Relaxed point defects in ZrTi2O6 (P1)

Each is one defect in a periodic cell, named by the atoms that it adds and removes. Nearby atoms may have rearranged, and its site needn't be the most stable one. Unless it was free, the lattice is the bulk crystal's, which may come from another functional.

One interstitial Mg atom (MgO96Ti32Zr16, charge +2), loosely relaxed in HSE06:
145
Lattice="9.4365 -5.5436 0.0237 9.449 5.5445 0.0254 0.274 0.0124 14.9991" pbc="T T T"
Zr 9.498 -0.012 0.027
O 5.838 -1.736 0.828
O 10.549 3.828 0.841
O 10.937 -4.459 0.914
O 10.591 -1.776 0.926
O 15.323 -1.745 0.854
O 15.606 1.086 0.938
O 10.904 1.153 0.913
O 6.193 1.108 0.984
O 8.268 -3.317 1.529
O 13.017 -3.126 1.638
O 8.333 2.292 1.6
O 13.013 2.415 1.595
O 3.754 -0.386 1.732
O 8.444 -0.509 1.766
O 17.872 -0.464 1.769
O 13.117 -0.325 1.763
Ti 9.297 -2.187 2.484
Ti 14.53 -2.164 2.477
Ti 4.856 -2.057 2.477
Mg 11.914 -1.69 2.483
Ti 2.487 0.719 2.492
Ti 7.233 0.705 2.539
Ti 16.623 0.701 2.511
Ti 11.929 1.057 2.529
Ti 9.521 3.468 2.461
O 15.41 -0.533 3.249
O 1.227 -0.423 3.22
O 10.759 -0.33 3.247
O 6.085 -3.178 3.342
O 10.785 -3.085 3.336
O 5.977 -0.478 3.25
O 6.16 2.304 3.404
O 10.844 2.455 3.379
O 8.185 -4.417 4.043
O 8.472 -1.766 4.117
O 13.2 -1.79 4.06
O 3.797 -1.735 4.112
O 3.451 1.125 4.091
O 8.228 1.109 4.11
O 12.948 1.191 4.134
O 8.519 3.773 4.126
Zr 9.65 -0.069 4.94
Zr 14.281 -0.095 4.937
Zr 4.876 -0.031 4.941
Zr 9.583 5.49 4.944
Ti 7.151 -2.867 5.005
Ti 11.968 -2.9 5.141
Ti 7.289 2.685 5.087
Ti 11.984 2.748 5.079
O 10.935 -4.386 5.843
O 6.252 1.146 5.84
O 15.65 1.134 5.811
O 10.955 1.18 5.834
O 6 -1.714 5.898
O 10.736 -1.712 5.907
O 15.45 -1.724 5.921
O 10.739 3.866 5.93
O 8.344 -3.189 6.607
O 13.087 -3.192 6.64
O 3.849 -0.502 6.641
O 13.278 -0.524 6.643
O 8.377 2.358 6.644
O 8.59 -0.518 6.654
O 17.992 -0.517 6.675
O 13.082 2.383 6.657
Ti 4.833 -2.02 7.533
Ti 9.528 -2.044 7.522
Ti 9.58 3.527 7.547
Ti 14.323 -2.013 7.561
Zr 2.504 0.67 7.574
Zr 7.247 0.662 7.569
Zr 11.944 0.679 7.564
Zr 16.655 0.697 7.565
O 6.102 -3.148 8.356
O 10.835 -3.147 8.374
O 1.044 -0.433 8.399
O 5.78 -0.427 8.418
O 10.503 -0.427 8.431
O 15.216 -0.437 8.423
O 6.127 2.395 8.37
O 10.838 2.397 8.378
O 3.685 -1.676 9.1
O 8.403 -1.697 9.102
O 13.141 -1.689 9.123
O 8.427 3.849 9.129
O 8.276 -4.437 9.246
O 3.574 1.116 9.255
O 8.29 1.111 9.279
O 13.011 1.109 9.268
Ti 7.175 -2.789 9.957
Ti 11.904 -2.773 9.962
Ti 4.857 -0.026 10.042
Ti 9.587 -0.029 10.05
Ti 7.201 2.754 9.969
Ti 11.916 2.757 9.967
Ti 14.275 -0.037 10.075
Ti 18.989 -0.027 10.073
O 5.902 -1.667 10.75
O 10.625 -1.663 10.768
O 15.35 -1.675 10.782
O 10.646 3.884 10.759
O 10.753 -4.436 10.898
O 6.036 1.113 10.919
O 10.759 1.113 10.916
O 15.478 1.103 10.908
O 8.105 -3.178 11.573
O 12.827 -3.167 11.598
O 3.771 -0.394 11.626
O 8.114 2.369 11.608
O 12.846 2.365 11.582
O 8.5 -0.394 11.653
O 13.214 -0.396 11.658
O 17.933 -0.397 11.657
Ti 2.517 0.744 12.392
Zr 14.342 -2.172 12.515
Zr 4.863 -2.143 12.475
Zr 9.569 -2.131 12.482
Ti 7.258 0.747 12.453
Ti 16.677 0.729 12.467
Ti 11.976 0.752 12.464
Zr 9.618 3.411 12.475
O 1.328 -0.437 13.244
O 6.073 -0.47 13.257
O 10.784 -0.453 13.296
O 15.486 -0.465 13.28
O 6.203 -3.3 13.475
O 10.912 -3.299 13.495
O 6.223 2.209 13.539
O 10.958 2.28 13.482
O 8.349 -4.396 13.97
O 8.394 1.137 14.027
O 3.665 1.181 13.962
O 13.104 1.194 13.993
O 8.567 -1.683 14.241
O 13.278 -1.666 14.236
O 3.842 -1.622 14.202
O 8.578 3.873 14.224
Ti 12.072 -2.934 14.919
Zr 9.725 -5.493 14.992
Ti 7.306 -2.882 14.952
Zr 14.416 0.029 15.012
Zr 5.053 0.057 14.969
Ti 7.434 2.632 14.995
Ti 12.062 2.73 14.98

One interstitial Mg atom (MgO96Ti32Zr16, charge +1, atomic moments summing to 0.9 μB), loosely relaxed in HSE06:
145
Lattice="9.4365 -5.5436 0.0237 9.449 5.5445 0.0254 0.274 0.0124 14.9991" pbc="T T T"
O 5.84 -1.733 0.829
O 15.318 -1.736 0.84
O 10.549 3.831 0.84
O 10.935 -4.47 0.897
O 10.597 -1.766 0.912
O 15.609 1.092 0.929
O 10.893 1.163 0.918
O 6.197 1.111 0.976
O 8.274 -3.314 1.517
O 13.007 -3.129 1.615
O 8.328 2.303 1.607
O 13.011 2.424 1.6
O 3.747 -0.388 1.732
O 13.102 -0.301 1.736
O 8.447 -0.496 1.762
O 17.877 -0.458 1.767
Ti 9.302 -2.178 2.473
Ti 14.537 -2.155 2.516
Ti 4.863 -2.058 2.488
Mg 11.926 -1.681 2.471
Ti 2.477 0.719 2.485
Ti 7.235 0.712 2.545
Ti 16.64 0.722 2.507
Ti 11.93 1.069 2.532
Ti 9.513 3.471 2.466
O 5.974 -0.475 3.25
O 15.438 -0.526 3.229
O 1.224 -0.421 3.225
O 6.087 -3.177 3.335
O 10.77 -3.088 3.272
O 10.765 -0.34 3.261
O 6.171 2.295 3.408
O 10.845 2.458 3.382
O 8.188 -4.418 4.045
O 13.294 -1.766 3.966
O 8.472 -1.77 4.118
O 3.799 -1.741 4.116
O 3.46 1.115 4.08
O 8.23 1.097 4.112
O 12.955 1.181 4.134
O 8.515 3.759 4.122
Zr 14.294 -0.113 4.924
Zr 4.873 -0.037 4.948
Ti 7.161 -2.867 5.026
Zr 9.648 -0.084 4.957
Zr 9.583 5.483 4.958
Ti 11.936 -2.917 5.084
Ti 7.295 2.676 5.101
Ti 11.986 2.738 5.09
O 6.253 1.138 5.842
O 15.654 1.128 5.804
O 10.96 1.172 5.833
O 10.875 -4.429 5.899
O 5.996 -1.718 5.898
O 15.459 -1.73 5.908
O 10.732 3.842 5.929
O 10.685 -1.686 5.972
O 8.326 -3.186 6.606
O 3.839 -0.52 6.637
O 13.28 -0.541 6.626
O 13.145 -3.226 6.731
O 8.563 -0.512 6.663
O 17.982 -0.531 6.684
O 8.382 2.349 6.653
O 13.083 2.368 6.662
Ti 14.291 -2.057 7.539
Ti 4.825 -2.023 7.542
Ti 9.552 -2.038 7.494
Zr 2.512 0.688 7.56
Zr 7.238 0.665 7.583
Zr 11.944 0.657 7.558
Zr 16.65 0.694 7.563
Ti 9.583 3.527 7.552
O 6.1 -3.143 8.355
O 10.832 -3.146 8.392
O 1.054 -0.438 8.404
O 5.765 -0.424 8.418
O 10.498 -0.425 8.443
O 15.219 -0.414 8.434
O 6.14 2.392 8.382
O 10.838 2.385 8.375
O 3.683 -1.689 9.103
O 8.393 -1.679 9.115
O 13.137 -1.682 9.129
O 8.434 3.853 9.134
O 8.283 -4.432 9.241
O 3.563 1.109 9.284
O 8.292 1.113 9.286
O 13.005 1.104 9.26
Ti 7.184 -2.773 9.95
Ti 11.903 -2.769 9.963
Ti 11.907 2.747 9.965
Ti 7.197 2.756 9.963
Ti 4.851 -0.016 10.051
Ti 9.58 -0.033 10.059
Ti 14.285 -0.035 10.053
Ti 18.99 -0.028 10.06
O 5.903 -1.66 10.754
O 10.624 -1.663 10.778
O 15.355 -1.67 10.779
O 10.649 3.879 10.762
O 10.748 -4.437 10.905
O 6.032 1.122 10.924
O 10.76 1.114 10.915
O 15.479 1.106 10.904
O 8.108 -3.175 11.569
O 12.825 -3.164 11.606
O 3.769 -0.394 11.635
O 8.117 2.368 11.607
O 12.849 2.361 11.581
O 8.497 -0.395 11.661
O 13.215 -0.397 11.658
O 17.933 -0.399 11.654
Ti 2.508 0.749 12.393
Zr 14.342 -2.164 12.503
Zr 4.86 -2.134 12.47
Zr 9.573 -2.139 12.488
Ti 11.987 0.747 12.464
Ti 16.675 0.731 12.452
Ti 7.265 0.75 12.464
Zr 9.614 3.409 12.476
O 1.327 -0.438 13.244
O 6.07 -0.459 13.264
O 10.784 -0.453 13.293
O 15.488 -0.456 13.271
O 6.202 -3.288 13.47
O 10.916 -3.303 13.495
O 6.23 2.229 13.533
O 10.957 2.283 13.484
O 8.352 -4.385 13.958
O 8.397 1.14 14.021
O 3.672 1.18 13.961
O 13.102 1.19 13.994
O 8.566 -1.677 14.24
O 13.282 -1.664 14.226
O 3.842 -1.623 14.203
O 8.576 3.878 14.222
Ti 7.301 -2.878 14.947
Ti 12.094 -2.934 14.929
Zr 9.718 -5.492 14.985
Zr 9.774 0.007 15.021
Zr 14.422 0.027 15.013
Zr 5.047 0.052 14.982
Ti 7.41 2.653 15.003
Ti 12.055 2.735 14.982

One interstitial Cu atom (CuO96Ti32Zr16, charge +3, atomic moments summing to 1.8 μB), loosely relaxed in r2SCAN:
145
Lattice="9.4365 -5.5436 0.0237 9.449 5.5445 0.0254 0.274 0.0124 14.9991" pbc="T T T"
O 5.854 -1.723 0.815
O 15.325 -1.719 0.827
O 10.558 3.836 0.831
O 10.935 -4.45 0.92
O 10.628 -1.751 0.942
O 10.913 1.14 0.919
O 15.605 1.089 0.943
O 6.168 1.126 0.98
O 8.285 -3.307 1.512
O 13.005 -3.108 1.64
O 8.342 2.274 1.558
O 13.033 2.385 1.569
O 8.448 -0.491 1.735
O 3.764 -0.39 1.699
O 17.881 -0.466 1.751
O 13.129 -0.372 1.758
Ti 9.513 3.476 2.442
Ti 4.884 -2.052 2.471
Ti 9.278 -2.125 2.469
Ti 14.55 -2.12 2.461
Cu 11.92 -1.705 2.462
Ti 2.493 0.688 2.479
Ti 7.222 0.731 2.527
Ti 16.644 0.726 2.504
Ti 11.937 1.08 2.517
O 5.985 -0.493 3.237
O 15.425 -0.528 3.249
O 1.232 -0.449 3.217
O 10.764 -0.388 3.228
O 6.088 -3.196 3.343
O 10.816 -3.064 3.309
O 6.149 2.303 3.399
O 10.833 2.425 3.378
O 8.216 -4.392 4.036
O 13.176 -1.772 4.009
O 3.792 -1.731 4.083
O 8.472 -1.742 4.108
O 3.45 1.137 4.074
O 8.235 1.121 4.09
O 12.95 1.189 4.122
O 8.507 3.779 4.099
Zr 14.303 -0.054 4.941
Zr 4.874 -0.021 4.927
Zr 9.646 -0.045 4.949
Zr 9.574 5.476 4.94
Ti 7.171 -2.854 5.028
Ti 11.958 -2.9 5.148
Ti 7.282 2.689 5.082
Ti 11.99 2.754 5.086
O 10.918 -4.374 5.827
O 6.243 1.157 5.831
O 10.954 1.193 5.832
O 15.656 1.153 5.82
O 6.01 -1.69 5.903
O 10.738 -1.694 5.911
O 15.436 -1.71 5.904
O 10.743 3.879 5.94
O 8.347 -3.199 6.594
O 13.089 -3.214 6.622
O 3.828 -0.514 6.605
O 8.574 -0.518 6.621
O 13.258 -0.539 6.602
O 17.964 -0.537 6.649
O 8.38 2.335 6.626
O 13.092 2.359 6.641
Ti 4.825 -2.014 7.525
Ti 9.532 -2.036 7.52
Ti 14.306 -2.007 7.549
Ti 9.567 3.521 7.537
Zr 2.495 0.645 7.565
Zr 7.234 0.646 7.565
Zr 11.943 0.658 7.562
Zr 16.662 0.679 7.579
O 6.085 -3.156 8.35
O 10.813 -3.162 8.363
O 1.025 -0.436 8.391
O 5.756 -0.426 8.409
O 10.485 -0.434 8.42
O 15.197 -0.435 8.411
O 6.103 2.385 8.354
O 10.815 2.379 8.373
O 8.376 -1.659 9.081
O 13.108 -1.662 9.094
O 3.655 -1.648 9.076
O 8.396 3.882 9.104
O 3.549 1.13 9.246
O 8.263 -4.41 9.252
O 8.27 1.13 9.271
O 12.994 1.128 9.263
Ti 7.154 -2.78 9.941
Ti 7.175 2.76 9.946
Ti 11.881 -2.774 9.95
Ti 4.819 -0.034 10.037
Ti 9.552 -0.034 10.047
Ti 11.887 2.76 9.953
Ti 14.249 -0.037 10.072
Ti 18.967 -0.037 10.075
O 5.88 -1.651 10.736
O 10.606 -1.652 10.761
O 15.326 -1.655 10.763
O 10.621 3.898 10.752
O 10.717 -4.411 10.911
O 5.99 1.146 10.923
O 10.715 1.144 10.927
O 15.433 1.142 10.928
O 8.072 -3.172 11.575
O 12.798 -3.173 11.594
O 3.746 -0.418 11.617
O 8.477 -0.412 11.638
O 13.188 -0.416 11.643
O 17.909 -0.415 11.649
O 8.08 2.375 11.592
O 12.807 2.364 11.58
Ti 2.494 0.725 12.376
Ti 7.224 0.738 12.414
Ti 11.95 0.743 12.443
Ti 16.663 0.729 12.446
Zr 4.861 -2.192 12.459
Zr 9.563 -2.16 12.479
Zr 14.332 -2.203 12.494
Zr 9.605 3.373 12.472
O 1.329 -0.478 13.235
O 6.083 -0.521 13.23
O 10.781 -0.491 13.289
O 15.484 -0.5 13.265
O 6.166 -3.354 13.509
O 10.88 -3.339 13.521
O 6.182 2.165 13.548
O 10.908 2.22 13.518
O 8.354 -4.374 13.946
O 3.662 1.184 13.95
O 8.38 1.164 13.979
O 13.096 1.202 13.963
O 8.579 -1.661 14.244
O 13.274 -1.658 14.224
O 3.84 -1.623 14.178
O 8.563 3.891 14.207
Ti 7.321 -2.879 14.95
Ti 12.086 -2.943 14.9
Zr 5.073 0.051 14.923
Zr 9.732 -5.475 14.964
Zr 9.759 0.069 14.974
Zr 14.437 0.055 14.957
Ti 7.424 2.64 14.978
Ti 12.073 2.731 14.972

One interstitial Cu atom (CuO96Ti32Zr16, charge +2, atomic moments summing to 0.9 μB), loosely relaxed in r2SCAN:
145
Lattice="9.4365 -5.5436 0.0237 9.449 5.5445 0.0254 0.274 0.0124 14.9991" pbc="T T T"
O 10.494 -1.755 0.799
O 5.844 -1.714 0.817
O 10.56 3.845 0.837
O 10.934 -4.435 0.918
O 15.323 -1.717 0.851
O 10.913 1.141 0.921
O 15.603 1.097 0.948
O 6.183 1.123 0.977
O 8.285 -3.3 1.511
O 13.022 -3.118 1.633
O 8.346 2.287 1.568
O 13.031 2.386 1.577
O 8.439 -0.479 1.743
O 3.761 -0.386 1.708
O 17.885 -0.457 1.76
O 13.142 -0.369 1.777
Ti 9.323 -2.121 2.439
Cu 11.926 -1.714 2.444
Ti 14.514 -2.109 2.5
Ti 4.871 -2.048 2.464
Ti 2.498 0.717 2.484
Ti 7.223 0.741 2.537
Ti 16.645 0.734 2.508
Ti 11.94 1.032 2.52
Ti 9.526 3.478 2.454
O 5.986 -0.482 3.242
O 1.242 -0.438 3.217
O 10.757 -0.389 3.215
O 6.092 -3.181 3.346
O 10.822 -3.07 3.302
O 15.438 -0.51 3.261
O 6.161 2.316 3.403
O 10.843 2.431 3.378
O 8.213 -4.389 4.043
O 13.3 -1.786 4.148
O 3.796 -1.724 4.089
O 8.483 -1.745 4.095
O 3.466 1.145 4.076
O 8.243 1.129 4.1
O 12.95 1.185 4.125
O 8.522 3.79 4.111
Zr 9.652 -0.054 4.935
Zr 4.885 -0.017 4.934
Zr 9.599 5.507 4.943
Ti 7.182 -2.843 5.011
Zr 14.309 -0.054 4.954
Ti 12.008 -2.857 5.123
Ti 7.289 2.705 5.085
Ti 11.983 2.756 5.068
O 10.944 -4.361 5.826
O 6.247 1.169 5.839
O 10.953 1.196 5.829
O 15.672 1.165 5.827
O 6.018 -1.682 5.903
O 10.759 -1.683 5.912
O 10.752 3.885 5.938
O 15.483 -1.686 5.952
O 8.363 -3.191 6.594
O 13.101 -3.198 6.643
O 3.841 -0.504 6.616
O 8.581 -0.513 6.619
O 13.284 -0.512 6.645
O 8.388 2.348 6.635
O 13.095 2.37 6.639
O 17.994 -0.516 6.657
Ti 4.829 -2.011 7.52
Ti 9.541 -2.032 7.512
Ti 9.573 3.533 7.538
Ti 14.314 -2.002 7.56
Zr 2.499 0.662 7.555
Zr 7.244 0.652 7.567
Zr 11.942 0.677 7.562
Zr 16.665 0.682 7.576
O 6.092 -3.152 8.351
O 10.82 -3.153 8.364
O 1.04 -0.428 8.4
O 5.767 -0.422 8.413
O 10.493 -0.424 8.423
O 15.218 -0.431 8.44
O 6.11 2.385 8.367
O 10.823 2.392 8.375
O 3.666 -1.652 9.083
O 8.382 -1.654 9.079
O 13.12 -1.66 9.115
O 8.402 3.888 9.109
O 3.555 1.134 9.247
O 8.272 -4.405 9.251
O 8.279 1.137 9.272
O 12.998 1.13 9.269
Ti 7.158 -2.774 9.939
Ti 11.883 -2.771 9.955
Ti 4.822 -0.027 10.04
Ti 9.556 -0.03 10.049
Ti 7.173 2.767 9.955
Ti 11.893 2.763 9.96
Ti 14.252 -0.036 10.078
Ti 18.973 -0.032 10.077
O 5.886 -1.649 10.743
O 10.604 -1.651 10.761
O 15.328 -1.658 10.785
O 10.623 3.897 10.762
O 10.723 -4.409 10.906
O 5.998 1.147 10.923
O 10.725 1.145 10.924
O 15.44 1.141 10.929
O 8.076 -3.17 11.572
O 12.804 -3.165 11.59
O 3.748 -0.408 11.618
O 8.471 -0.403 11.631
O 8.086 2.38 11.596
O 12.817 2.372 11.585
O 13.189 -0.407 11.657
O 17.91 -0.407 11.654
Ti 2.497 0.741 12.391
Ti 7.231 0.748 12.428
Zr 4.861 -2.17 12.469
Zr 9.556 -2.15 12.484
Zr 14.32 -2.194 12.516
Ti 16.662 0.737 12.45
Ti 11.949 0.752 12.452
Zr 9.6 3.385 12.487
O 1.324 -0.464 13.242
O 6.066 -0.495 13.238
O 10.764 -0.467 13.271
O 15.485 -0.49 13.278
O 6.165 -3.342 13.507
O 10.884 -3.328 13.499
O 10.92 2.244 13.518
O 6.182 2.183 13.558
O 8.355 -4.364 13.948
O 3.657 1.207 13.94
O 8.382 1.181 13.975
O 13.095 1.209 13.978
O 3.836 -1.608 14.189
O 8.524 -1.639 14.209
O 13.263 -1.638 14.235
O 8.56 3.905 14.219
Ti 12.043 -2.893 14.929
Zr 5.052 0.085 14.932
Zr 9.725 -5.464 14.974
Ti 7.316 -2.865 14.956
Zr 9.754 0.06 14.986
Zr 14.436 0.058 14.975
Ti 7.414 2.656 15
Ti 12.076 2.736 14.986

One interstitial Cu atom (CuO192Ti64Zr32, charge +1), loosely relaxed in r2SCAN:
289
Lattice="9.4552 11.0885 0.0263 14.1578 -5.5433 0.036 4.4411 -5.5561 -14.9877" pbc="T T T"
Ti 11.553 2.678 -14.957
Ti 16.272 -2.861 -14.946
Ti 16.277 2.687 -14.946
Ti 20.995 2.686 -14.938
O 10.287 -7.265 -14.161
O 19.655 -7.31 -14.18
O 10.339 -1.72 -14.172
O 15.006 -7.284 -14.149
O 5.949 -4.457 -14.082
O 15.388 -4.457 -14.05
O 20.096 -4.436 -14.053
O 15.022 -1.729 -14.142
O 19.727 -1.715 -14.139
O 24.46 -1.727 -14.118
O 10.666 1.099 -14.054
O 15.387 1.092 -14.053
O 15.019 3.816 -14.14
O 10.665 -4.45 -14.047
O 20.104 1.1 -14.041
O 24.808 1.086 -14.027
O 17.463 -8.833 -13.433
O 12.8 -3.26 -13.43
O 17.511 -3.255 -13.413
O 8.108 -3.24 -13.426
O 22.194 -3.173 -13.392
O 12.791 2.291 -13.425
O 17.513 2.293 -13.416
O 22.223 2.303 -13.401
O 8.185 -5.995 -13.257
O 12.913 -6.01 -13.244
O 17.607 -6.017 -13.213
O 12.918 -0.453 -13.24
O 17.628 -0.454 -13.225
O 22.358 -0.433 -13.214
O 8.272 -0.314 -13.246
O 12.907 5.083 -13.24
Cu 6.902 -1.659 -12.8
Ti 13.985 -7.662 -12.524
Ti 18.546 -7.679 -12.496
Ti 6.94 -4.846 -12.488
Ti 11.68 -4.849 -12.474
Ti 9.458 -2.113 -12.533
Ti 14.003 -2.11 -12.523
Ti 18.7 -2.08 -12.517
Ti 23.458 -2.074 -12.487
Ti 11.69 0.737 -12.487
Ti 16.378 0.726 -12.466
Ti 21.101 0.727 -12.457
Ti 14 3.436 -12.517
Ti 18.726 3.433 -12.508
Ti 16.36 -4.808 -12.45
Ti 21.113 -4.631 -12.445
Ti 25.806 0.704 -12.448
O 10.432 -6.035 -11.751
O 15.15 -6.032 -11.742
O 19.867 -5.931 -11.715
O 10.477 -0.51 -11.745
O 15.156 -0.485 -11.74
O 19.866 -0.467 -11.73
O 24.586 -0.494 -11.707
O 15.156 5.058 -11.739
O 15.247 -8.743 -11.612
O 5.794 -3.166 -11.641
O 10.587 -3.217 -11.606
O 15.271 -3.186 -11.617
O 20.005 -3.136 -11.598
O 10.546 2.355 -11.63
O 15.266 2.358 -11.617
O 19.987 2.362 -11.602
O 12.952 -7.309 -10.886
O 17.642 -7.298 -10.857
O 7.912 -4.423 -10.906
O 12.661 -4.424 -10.89
O 17.37 -4.406 -10.88
O 8.261 -1.781 -10.902
O 12.971 -1.775 -10.878
O 17.682 -1.759 -10.869
O 12.654 1.135 -10.894
O 17.366 1.136 -10.883
O 22.086 1.138 -10.87
O 7.947 1.165 -10.878
O 12.96 3.784 -10.881
O 17.685 3.782 -10.874
O 12.657 6.681 -10.915
O 22.404 -1.746 -10.846
Zr 9.333 -5.592 -10.07
Zr 9.336 -0.063 -10.076
Zr 14.06 -0.049 -10.057
Zr 14.057 5.5 -10.056
Ti 16.343 -8.406 -9.973
Zr 14.059 -5.6 -10.049
Zr 18.779 -5.574 -10.025
Ti 6.953 -2.857 -9.967
Ti 11.704 -2.842 -9.95
Ti 16.384 -2.832 -9.984
Zr 18.775 -0.036 -10.041
Zr 23.482 -0.038 -10.021
Ti 11.654 2.708 -10.003
Ti 16.382 2.712 -9.994
Ti 21.105 2.715 -9.98
Ti 21.12 -2.807 -9.935
O 5.94 -4.379 -9.176
O 10.669 -4.382 -9.162
O 15.388 -4.378 -9.154
O 10.664 1.162 -9.173
O 15.385 1.169 -9.155
O 15.172 -7.25 -9.071
O 20.106 -4.357 -9.135
O 5.743 -1.69 -9.106
O 10.475 -1.697 -9.079
O 15.187 -1.692 -9.069
O 20.106 1.176 -9.14
O 24.837 1.157 -9.123
O 10.465 3.85 -9.083
O 15.188 3.853 -9.076
O 19.912 3.855 -9.058
O 19.909 -1.672 -9.047
O 13.004 -6.06 -8.352
O 3.366 -3.187 -8.402
O 8.087 -3.181 -8.385
O 12.817 -3.191 -8.362
O 17.533 -3.179 -8.361
O 8.294 -0.504 -8.373
O 13.011 -0.512 -8.355
O 8.09 2.377 -8.364
O 12.807 2.363 -8.375
O 17.531 2.364 -8.364
O 22.257 2.359 -8.352
O 13.017 5.035 -8.357
O 17.725 -6.053 -8.332
O 17.73 -0.507 -8.339
O 22.45 -0.503 -8.322
O 17.74 5.037 -8.344
Ti 4.546 -2.031 -7.503
Ti 9.284 -2.019 -7.482
Ti 14.003 -2.02 -7.466
Ti 18.711 -2.025 -7.458
Ti 9.286 3.525 -7.478
Ti 13.996 3.511 -7.482
Ti 18.713 3.515 -7.467
Zr 11.658 -4.88 -7.429
Zr 16.384 -4.861 -7.421
Zr 6.954 0.682 -7.446
Zr 11.672 0.683 -7.443
Zr 16.391 0.686 -7.426
Zr 21.102 0.685 -7.41
Ti 23.434 3.507 -7.446
Zr 11.688 6.222 -7.422
Zr 16.397 6.213 -7.414
O 14.934 -5.968 -6.566
O 5.823 -3.149 -6.644
O 10.543 -3.149 -6.629
O 15.267 -3.144 -6.612
O 19.987 -3.143 -6.597
O 5.504 -0.42 -6.586
O 10.222 -0.419 -6.574
O 14.942 -0.419 -6.561
O 10.548 2.395 -6.626
O 15.266 2.397 -6.614
O 19.987 2.399 -6.6
O 24.714 2.394 -6.588
O 10.226 5.128 -6.572
O 14.943 5.122 -6.559
O 19.658 -0.416 -6.539
O 19.662 5.12 -6.542
O 3.403 -1.662 -5.914
O 8.123 -1.657 -5.904
O 12.844 -1.664 -5.884
O 17.562 -1.659 -5.871
O 8.13 3.889 -5.891
O 12.845 3.888 -5.893
O 17.559 3.888 -5.88
O 22.285 3.885 -5.862
O 7.994 -4.41 -5.738
O 12.717 -4.414 -5.726
O 17.446 -4.408 -5.714
O 8.004 1.135 -5.732
O 12.723 1.133 -5.728
O 17.443 1.135 -5.713
O 22.163 1.138 -5.701
O 12.734 6.68 -5.718
Ti 6.889 -2.768 -5.06
Ti 11.613 -2.779 -5.042
Ti 16.336 -2.771 -5.023
Ti 4.557 -0.035 -4.963
Ti 6.899 2.778 -5.049
Ti 11.624 2.773 -5.045
Ti 16.337 2.77 -5.029
Ti 21.053 2.77 -5.015
Ti 11.625 8.32 -5.038
Ti 13.984 -5.586 -4.944
Ti 9.278 -0.03 -4.942
Ti 13.993 -0.03 -4.935
Ti 18.711 -0.028 -4.915
Ti 9.28 5.52 -4.945
Ti 14.006 5.511 -4.927
Ti 18.715 5.51 -4.914
O 5.617 -1.651 -4.241
O 10.338 -1.653 -4.232
O 15.056 -1.652 -4.214
O 19.772 -1.654 -4.203
O 10.35 3.899 -4.235
O 15.062 3.893 -4.216
O 19.779 3.889 -4.202
O 24.506 3.892 -4.191
O 10.452 -4.411 -4.08
O 15.181 -4.418 -4.083
O 5.734 1.141 -4.084
O 10.452 1.146 -4.07
O 15.18 1.135 -4.066
O 10.461 6.69 -4.072
O 15.185 6.686 -4.062
O 19.898 1.143 -4.047
O 7.816 -3.159 -3.428
O 12.54 -3.163 -3.409
O 17.264 -3.162 -3.396
O 3.479 -0.403 -3.377
O 8.201 -0.398 -3.359
O 7.824 2.388 -3.413
O 12.546 2.386 -3.41
O 17.27 2.384 -3.4
O 21.984 2.389 -3.38
O 8.216 5.146 -3.359
O 12.552 7.933 -3.409
O 12.919 -0.394 -3.347
O 17.642 -0.399 -3.324
O 17.647 5.144 -3.329
O 22.372 5.14 -3.324
O 12.927 5.151 -3.345
Ti 11.676 -4.801 -2.553
Ti 16.382 -4.804 -2.566
Ti 6.957 0.757 -2.564
Ti 6.981 6.303 -2.563
Zr 4.597 -2.177 -2.504
Zr 9.308 -2.172 -2.502
Zr 14.025 -2.156 -2.483
Ti 11.679 0.762 -2.541
Ti 16.397 0.761 -2.533
Zr 4.612 3.361 -2.499
Zr 9.341 3.37 -2.502
Zr 14.037 3.385 -2.481
Zr 18.772 3.359 -2.466
Ti 11.688 6.31 -2.543
Ti 16.406 6.303 -2.531
Zr 9.336 8.909 -2.489
O 5.803 5.061 -1.76
O 1.053 -0.467 -1.749
O 5.781 -0.468 -1.739
O 10.501 -0.468 -1.728
O 15.21 -0.452 -1.705
O 10.512 5.08 -1.728
O 15.223 5.088 -1.709
O 19.952 5.067 -1.704
O 10.638 -3.323 -1.475
O 15.362 -3.321 -1.486
O 5.934 2.217 -1.463
O 10.659 2.231 -1.456
O 15.378 2.252 -1.468
O 10.666 7.778 -1.455
O 20.084 2.204 -1.415
O 15.385 7.781 -1.447
O 3.401 1.197 -1.066
O 12.83 -4.354 -1.03
O 8.129 1.194 -1.042
O 12.847 1.205 -1.031
O 17.561 1.217 -1.015
O 8.133 6.745 -1.041
O 12.854 6.758 -1.033
O 17.571 6.755 -1.021
O 8.285 -1.624 -0.778
O 12.98 -1.629 -0.765
O 8.306 3.909 -0.779
O 13.006 3.924 -0.759
O 17.729 3.927 -0.76
O 13.02 9.468 -0.76
O 17.733 -1.624 -0.736
O 22.454 3.913 -0.737
Ti 2.387 2.632 -0.064
Zr 14.174 -5.477 0.007
Ti 11.787 -2.866 0
Zr 4.761 0.076 -0.02
Zr 9.477 0.07 -0.008
Zr 14.173 0.075 0.015
Zr 18.937 0.101 -0.032
Ti 7.145 2.665 0.004
Ti 16.526 2.716 0.022
Zr 9.476 5.618 -0.013
Zr 14.188 5.632 0.006
Zr 18.902 5.618 0.007
